Relaxed surfaces of Sc5Bi4Te (I4/m)

Miller indices refer to the conventional cell with roughly a = 9.5 Å, c = 6.0 Å. A slab's termination, or an adsorbate's site, needn't be the most stable one. Unless it was free, the lattice is the bulk crystal's, which may come from another functional.

A (001) slab (16 Bi, 20 Sc and 4 Te atoms), relaxed in r2SCAN+rVV10:
40
Lattice="9.4211 0 0 0 9.4211 0 0 0 23.8371" pbc="T T F"
Bi 6.6 0.957 7.226
Bi 0.957 2.821 7.226
Bi 8.464 6.6 7.226
Bi 2.821 8.464 7.226
Te 4.711 4.711 7.356
Sc 0 0 7.644
Sc 3.759 1.845 7.667
Sc 7.576 3.759 7.667
Sc 1.845 5.662 7.667
Sc 5.662 7.576 7.667
Sc 6.581 0.948 10.307
Sc 0.948 2.84 10.307
Sc 4.711 4.711 10.343
Sc 8.473 6.581 10.307
Sc 2.84 8.473 10.307
Te 0 0 10.498
Bi 3.763 1.888 10.537
Bi 7.533 3.763 10.537
Bi 1.888 5.658 10.537
Bi 5.658 7.533 10.537
Bi 6.599 0.947 13.3
Bi 0.947 2.822 13.3
Te 4.711 4.711 13.339
Bi 8.474 6.599 13.3
Bi 2.822 8.474 13.3
Sc 0 0 13.494
Sc 3.762 1.87 13.53
Sc 7.551 3.762 13.53
Sc 1.87 5.659 13.53
Sc 5.659 7.551 13.53
Sc 6.556 0.952 16.17
Sc 0.952 2.865 16.17
Sc 4.711 4.711 16.194
Sc 8.469 6.556 16.17
Sc 2.865 8.469 16.17
Te 0 0 16.481
Bi 3.753 1.89 16.611
Bi 7.532 3.753 16.611
Bi 1.89 5.668 16.611
Bi 5.668 7.532 16.611
